Relaxed structures from a DFT study of a free-standing 1.3 nm thick (100) film of TiSi (Pnma); 16 atomic layers, both faces Ti-terminated and cut 0.86 Å above the next Si layer

They can include metastable forms, forms that only their symmetry keeps from distorting, and reference structures, such as a clean host or a free molecule. Many lattices were held, and may come from another functional.

A film (8 Si and 8 Ti atoms), relaxed in PBEsol:
16
Lattice="3.633 0 0 0 4.9922 0 0 0 27.1" pbc="T T F"
Ti 2.725 4.415 7.933
Si 2.725 1.856 8.251
Si 0.908 3.168 9.023
Ti 0.908 0.604 9.844
Ti 2.725 3.128 10.817
Si 2.725 0.704 11.646
Si 0.908 4.256 12.231
Ti 0.908 1.839 13.062
Ti 2.725 4.335 14.038
Si 2.725 1.76 14.869
Si 0.908 3.2 15.454
Ti 0.908 0.632 16.283
Ti 2.725 3.1 17.256
Si 2.725 0.672 18.077
Si 0.908 4.352 18.849
Ti 0.908 1.919 19.167

A film (8 Si and 8 Ti atoms), relaxed in r2SCAN:
16
Lattice="3.633 0 0 0 4.9922 0 0 0 27.1" pbc="T T F"
Ti 2.725 4.416 7.865
Si 2.725 1.856 8.187
Si 0.908 3.158 8.961
Ti 0.908 0.598 9.802
Ti 2.725 3.13 10.778
Si 2.725 0.701 11.624
Si 0.908 4.265 12.212
Ti 0.908 1.846 13.06
Ti 2.725 4.342 14.04
Si 2.725 1.769 14.888
Si 0.908 3.197 15.476
Ti 0.908 0.634 16.322
Ti 2.725 3.094 17.298
Si 2.725 0.662 18.139
Si 0.908 4.352 18.913
Ti 0.908 1.92 19.235
